Relaxed structures: Cmcm InVO4(011) on Pa-3 RuS2(100)

1 cell of InVO4(011) on 2 of RuS2(100), with [100] along [010]; the film is strained by +4.7% and −2.3% in the plane and +0.1% along its normal. The learned potential PET-MAD placed the film on the substrate, for up to three pairs of terminations. DFT then relaxed up to 6 Å on each side of the interface, with the rest of the substrate held and the rest of the film rigid, and the same atoms of each slab alone.

The interface (14 In, 56 O, 32 Ru, 64 S and 14 V atoms), relaxed in r2SCAN+rVV10:
180
Lattice="5.6178 0 0 0 11.2356 0 0 0 53.76" pbc="T T F"
S 4.988 0.564 6.597
S 3.441 3.375 6.601
S 4.988 6.182 6.597
S 3.441 8.993 6.601
Ru 5.586 2.696 7.298
Ru 2.845 5.503 7.3
Ru 5.586 8.313 7.298
Ru 2.845 11.121 7.3
S 2.179 2.099 7.803
S 0.631 4.908 7.805
S 2.179 7.717 7.803
S 0.631 10.526 7.805
S 4.995 2.156 9.368
S 3.435 4.965 9.372
S 4.995 7.774 9.368
S 3.435 10.583 9.372
Ru 2.824 2.804 10.012
Ru 5.607 5.613 10.011
Ru 2.824 8.422 10.012
Ru 5.607 11.231 10.011
S 2.17 0.631 10.653
S 0.641 3.44 10.651
S 2.17 6.249 10.653
S 0.641 9.058 10.651
S 4.989 0.629 12.195
S 3.438 3.438 12.195
S 4.989 6.247 12.195
S 3.438 9.055 12.195
Ru 2.809 0 12.824
Ru 0 2.809 12.824
Ru 2.809 5.618 12.824
Ru 0 8.427 12.824
S 2.18 2.18 13.452
S 0.629 4.989 13.452
S 2.18 7.798 13.452
S 0.629 10.607 13.452
S 4.989 2.18 15.004
S 3.438 4.989 15.004
S 4.989 7.798 15.004
S 3.438 10.607 15.004
Ru 0 0 15.633
Ru 2.809 2.809 15.633
Ru 0 5.618 15.633
Ru 2.809 8.427 15.633
S 2.18 0.629 16.261
S 0.629 3.438 16.261
S 2.18 6.247 16.261
S 0.629 9.055 16.261
S 4.989 0.629 17.813
S 3.438 3.438 17.813
S 4.989 6.247 17.813
S 3.438 9.055 17.813
Ru 2.809 0 18.442
Ru 0 2.809 18.442
Ru 2.809 5.618 18.442
Ru 0 8.427 18.442
S 2.18 2.18 19.07
S 0.629 4.989 19.07
S 2.18 7.798 19.07
S 0.629 10.607 19.07
S 4.989 2.18 20.622
S 3.438 4.989 20.622
S 4.989 7.798 20.622
S 3.438 10.607 20.622
Ru 0 0 21.25
Ru 2.809 2.809 21.25
Ru 0 5.618 21.25
Ru 2.809 8.427 21.25
S 2.18 0.629 21.879
S 0.629 3.438 21.879
S 2.18 6.247 21.879
S 0.629 9.055 21.879
S 4.982 0.636 23.425
S 3.443 3.434 23.433
S 4.987 6.246 23.417
S 3.442 9.06 23.406
Ru 2.816 5.606 24.041
Ru 0.001 8.424 24.045
Ru 2.808 0.001 24.066
Ru 0.004 2.805 24.086
S 2.185 2.178 24.729
S 0.634 4.985 24.699
S 2.184 7.815 24.657
S 0.636 10.591 24.689
S 3.451 4.922 26.237
S 4.987 7.762 26.236
S 3.461 10.549 26.236
S 4.996 2.106 26.286
Ru 0.012 5.556 26.814
Ru 2.789 8.354 26.756
Ru 0.044 11.146 26.766
Ru 2.825 2.712 26.864
S 2.167 6.28 27.309
S 2.207 0.533 27.494
S 0.687 3.459 27.511
S 0.626 9.03 27.458
O 3.452 2.907 28.843
O 5.028 5.866 28.903
O 3.289 8.351 28.868
V 3.533 6.565 29.508
O 2.504 5.265 29.781
In 3.334 10.026 30.043
In 0.603 4.48 30.054
V 3.436 2.467 30.422
O 3.533 0.77 30.543
O 3.803 7.027 31.079
O 1.949 3.048 31.164
O 4.867 3.221 31.172
O 0.616 5.986 31.616
O 2.007 9.32 31.555
O 4.747 9.479 31.567
O 0.667 0.549 31.675
V 0.6 10.207 32.171
In 0.603 2.45 32.701
In 3.433 8.124 32.768
V 0.622 5.951 33.259
O 0.622 4.352 33.726
O 2.077 6.798 33.847
O 0.598 10.121 33.834
O 4.807 6.802 33.884
O 4.852 1.628 34.15
O 1.984 1.636 34.167
O 3.413 9.607 34.23
O 3.424 4.064 34.287
V 3.421 2.477 34.761
In 0.611 0.37 35.326
In 3.421 5.987 35.325
V 3.421 9.501 35.89
O 3.42 2.388 36.43
O 3.42 7.927 36.385
O 1.974 10.323 36.497
O 4.867 10.322 36.498
O 0.611 1.833 36.829
O 2.059 5.135 36.764
O 4.786 5.131 36.762
O 0.611 7.532 36.873
V 0.612 5.957 37.369
In 3.42 3.85 37.934
In 0.612 9.466 37.933
V 0.612 1.745 38.498
O 0.611 0.171 38.993
O 0.611 5.867 39.038
O 2.059 2.566 39.106
O 4.783 2.567 39.105
O 3.42 5.313 39.437
O 1.977 8.611 39.37
O 4.868 8.614 39.372
O 3.42 11.011 39.481
V 3.421 9.437 39.977
In 3.421 1.711 40.541
In 0.611 7.33 40.542
V 3.421 5.224 41.106
O 3.421 3.636 41.571
O 3.421 9.37 41.639
O 1.973 6.04 41.742
O 4.867 6.041 41.742
O 2.048 0.889 41.951
O 4.794 0.889 41.951
O 0.611 8.831 42.009
O 0.612 3.331 42.26
V 0.612 1.703 42.593
In 3.419 10.889 43.105
In 0.61 5.233 43.271
V 0.611 8.763 43.664
O 0.612 1.505 44.227
O 0.611 7.187 44.186
O 2.043 9.601 44.254
O 4.794 9.599 44.253
O 3.419 1.015 44.656
O 1.944 4.471 44.848
O 4.9 4.47 44.85
O 3.418 6.947 45.523
V 3.42 5.196 45.597
In 3.419 8.936 45.728
In 0.61 2.965 45.766
V 3.418 1.035 46.335
O 2.055 1.928 46.814
O 4.78 1.929 46.814
O 3.417 10.565 46.883
O 3.417 4.748 47.109

The strained slab of Cmcm InVO4(011) alone (14 In, 56 O and 14 V atoms), relaxed in r2SCAN+rVV10:
84
Lattice="5.6178 0 0 0 11.2356 0 0 0 32" pbc="T T F"
O 3.41 2.955 6.851
O 2.047 5.756 7.132
O 4.773 5.756 7.132
O 3.41 8.351 7.062
V 3.41 6.648 7.61
In 0.601 4.724 8.187
In 3.41 9.99 8.209
O 3.41 0.746 8.422
V 3.41 2.496 8.359
O 1.938 3.223 9.109
O 4.884 3.222 9.108
O 3.41 6.68 9.291
O 0.602 6.203 9.712
O 2.029 9.332 9.678
O 4.792 9.332 9.678
O 0.602 0.514 9.752
V 0.602 10.172 10.273
In 0.602 2.466 10.672
In 3.411 8.049 10.834
V 0.602 5.998 11.345
O 0.602 4.367 11.682
O 0.602 10.101 11.929
O 2.033 6.815 11.99
O 4.789 6.816 11.99
O 1.97 1.656 12.196
O 4.853 1.655 12.196
O 3.411 9.572 12.291
O 3.411 4.069 12.36
V 3.412 2.479 12.827
In 0.602 0.372 13.392
In 3.412 5.989 13.391
V 3.411 9.503 13.956
O 3.411 2.39 14.495
O 3.411 7.929 14.451
O 1.964 10.325 14.563
O 4.858 10.324 14.564
O 2.05 5.137 14.829
O 4.776 5.133 14.828
O 0.602 1.836 14.895
O 0.601 7.534 14.939
V 0.603 5.959 15.435
In 3.411 3.852 16
In 0.603 9.468 15.999
V 0.602 1.747 16.564
O 0.602 0.173 17.059
O 0.602 5.87 17.104
O 2.049 2.568 17.172
O 4.773 2.569 17.171
O 1.967 8.613 17.436
O 4.858 8.616 17.438
O 3.411 5.315 17.503
O 3.41 11.013 17.547
V 3.412 9.439 18.043
In 3.412 1.713 18.607
In 0.602 7.332 18.608
V 3.411 5.227 19.172
O 3.412 3.638 19.637
O 3.411 9.373 19.705
O 1.964 6.042 19.808
O 4.857 6.043 19.808
O 2.038 0.891 20.017
O 4.785 0.891 20.017
O 0.602 8.833 20.075
O 0.602 3.333 20.326
V 0.603 1.705 20.659
In 3.41 10.891 21.171
In 0.601 5.236 21.337
V 0.601 8.765 21.73
O 0.603 1.508 22.293
O 0.602 7.189 22.252
O 2.034 9.603 22.32
O 4.784 9.601 22.319
O 3.41 1.017 22.721
O 1.934 4.473 22.914
O 4.891 4.472 22.916
O 3.408 6.95 23.589
V 3.41 5.198 23.663
In 0.601 2.967 23.832
In 3.41 8.938 23.794
V 3.409 1.037 24.401
O 2.045 1.93 24.88
O 4.77 1.931 24.88
O 3.408 10.567 24.949
O 3.408 4.75 25.175
